Relaxed surfaces of Ti2CrVN4 (I-4m2)

Miller indices refer to the conventional cell with roughly a = 4.2 Å, c = 8.3 Å. A slab's termination, or an adsorbate's site, needn't be the most stable one. Unless it was free, the lattice is the bulk crystal's, which may come from another functional.

A (100) slab (12 Cr, 48 N, 24 Ti and 12 V atoms), relaxed in r2SCAN:
96
Lattice="8.4049 0 0 0 8.3876 0 0 0 25.2017" pbc="T T F"
Cr 4.225 4.208 7.238
N 6.332 0.01 7.327
N 0.035 2.097 7.311
N 2.097 4.194 7.299
N 6.314 4.178 7.298
N 0.009 6.288 7.344
N 2.089 8.386 7.285
Cr 4.197 8.374 7.258
N 4.178 2.096 7.384
N 4.15 6.29 7.368
Ti 2.119 2.106 7.456
V 6.383 2.103 7.494
Ti 8.355 4.215 7.466
Ti 2.153 6.281 7.458
V 6.245 6.277 7.453
Ti 8.382 8.367 7.477
V 2.214 0.002 9.44
Ti 6.217 0.002 9.438
N 2.076 2.089 9.424
Ti 4.221 2.083 9.439
Cr 8.402 2.1 9.426
V 2.077 4.196 9.441
Ti 6.258 4.189 9.439
N 8.381 4.193 9.414
N 2.089 6.3 9.422
N 6.334 6.283 9.436
N 0.006 8.382 9.414
N 6.327 2.098 9.473
N 4.2 4.193 9.517
Ti 4.234 6.296 9.467
Cr 8.402 6.283 9.475
N 4.223 8.386 9.509
N 0.002 2.095 11.52
Ti 8.394 4.198 11.505
N 0.032 6.284 11.528
V 6.374 6.291 11.538
Ti 0.011 8.376 11.518
N 2.127 0.003 11.561
Cr 4.198 0.004 11.578
Ti 2.119 2.106 11.568
N 4.168 2.092 11.575
V 6.225 2.086 11.554
N 2.129 4.187 11.557
Cr 4.216 4.179 11.579
N 6.278 4.196 11.564
Ti 2.097 6.276 11.587
N 4.21 6.29 11.569
N 6.288 8.377 11.558
N 8.37 -0.001 13.629
N 2.085 2.102 13.646
N 6.329 2.088 13.643
Cr 8.4 2.087 13.625
N 0.007 4.19 13.635
Ti 6.299 4.203 13.616
Cr 0.013 6.3 13.624
N 2.076 6.283 13.64
N 6.331 6.292 13.647
Ti 6.321 8.374 13.636
V 2.023 0.005 13.65
Ti 4.214 2.104 13.686
V 2.171 4.189 13.666
N 4.234 4.195 13.676
Ti 4.192 6.281 13.699
N 4.204 8.384 13.684
N 0.02 2.093 15.695
Ti 0.031 4.183 15.737
Cr 4.2 4.196 15.728
N 8.402 6.286 15.686
N 2.124 8.381 15.731
Ti 0.018 0.008 15.764
N 6.278 0.003 15.78
Ti 2.014 2.09 15.765
N 4.209 2.097 15.79
V 6.416 2.089 15.764
N 2.131 4.196 15.768
N 6.291 4.18 15.781
Ti 2.055 6.291 15.764
N 4.178 6.286 15.79
V 6.279 6.283 15.763
Cr 4.199 8.379 15.778
Ti 4.179 2.113 17.727
Ti 6.355 4.198 17.746
Ti 4.153 6.265 17.738
V 2.181 8.376 17.71
Ti 6.321 8.374 17.747
V 2.043 4.202 17.751
N 8.352 4.189 17.836
N 8.38 8.383 17.819
N 2.129 2.081 17.876
N 6.291 2.093 17.919
Cr 8.399 2.105 17.946
N 4.211 4.191 17.86
N 2.111 6.301 17.906
N 6.299 6.285 17.905
N 4.237 8.382 17.893
Cr 0.022 6.271 17.966

A (001) slab (8 Cr, 32 N, 16 Ti and 8 V atoms, net moment 0.6 μB), relaxed in r2SCAN with the first 32 atoms held:
64
Lattice="5.9324 0 0 0 5.9295 0 0 0 29.5129" pbc="T T F"
Cr 0.004 0 11.579
Ti 2.954 0 11.579
N 1.483 1.482 11.552
N 4.449 1.482 11.574
Ti 0.012 2.965 11.579
Cr 2.962 2.965 11.579
N 1.483 4.447 11.606
N 4.449 4.447 11.585
V 1.483 1.482 13.603
N 2.965 0.009 13.707
Ti 4.449 1.482 13.699
N 0.001 2.956 13.707
N 2.967 2.973 13.654
Ti 1.483 4.447 13.662
N 5.931 5.921 13.654
V 4.449 4.447 13.758
Cr 2.97 0 15.782
Ti 5.92 0 15.782
N 1.483 1.482 15.776
N 4.449 1.482 15.755
Ti 2.978 2.965 15.782
Cr 5.928 2.965 15.782
N 1.483 4.447 15.787
N 4.449 4.447 15.809
V 4.449 1.482 17.805
N 5.931 0.009 17.909
Ti 1.483 1.482 17.901
N 0.001 2.973 17.857
N 2.967 2.956 17.909
Ti 4.449 4.447 17.865
N 2.965 5.921 17.857
V 1.483 4.447 17.96
N 4.449 1.482 7.279
N 4.449 4.447 7.343
N 1.483 1.482 7.352
N 1.483 4.447 7.352
Cr 2.979 0.033 7.457
Cr 5.92 2.932 7.457
Ti 2.962 2.99 7.468
Ti 0.004 5.904 7.468
V 4.449 1.482 9.404
N 0.003 2.98 9.445
N 2.963 5.914 9.445
N 5.931 0.007 9.472
Ti 1.483 1.482 9.487
N 2.968 2.958 9.472
V 1.483 4.447 9.55
Ti 4.449 4.447 9.464
N 1.483 1.482 19.962
N 4.449 1.482 20.017
Ti 0.022 2.968 19.991
Cr 2.958 2.968 19.985
N 1.483 4.447 20.021
N 4.449 4.447 19.975
Cr 0.008 5.927 19.985
Ti 2.944 5.926 19.991
V 1.483 1.482 21.932
V 4.449 4.447 21.902
Ti 4.449 1.482 21.986
Ti 1.483 4.447 21.981
N 2.973 0.01 22.129
N 2.988 2.981 22.103
N 5.925 2.955 22.129
N 5.91 5.913 22.103
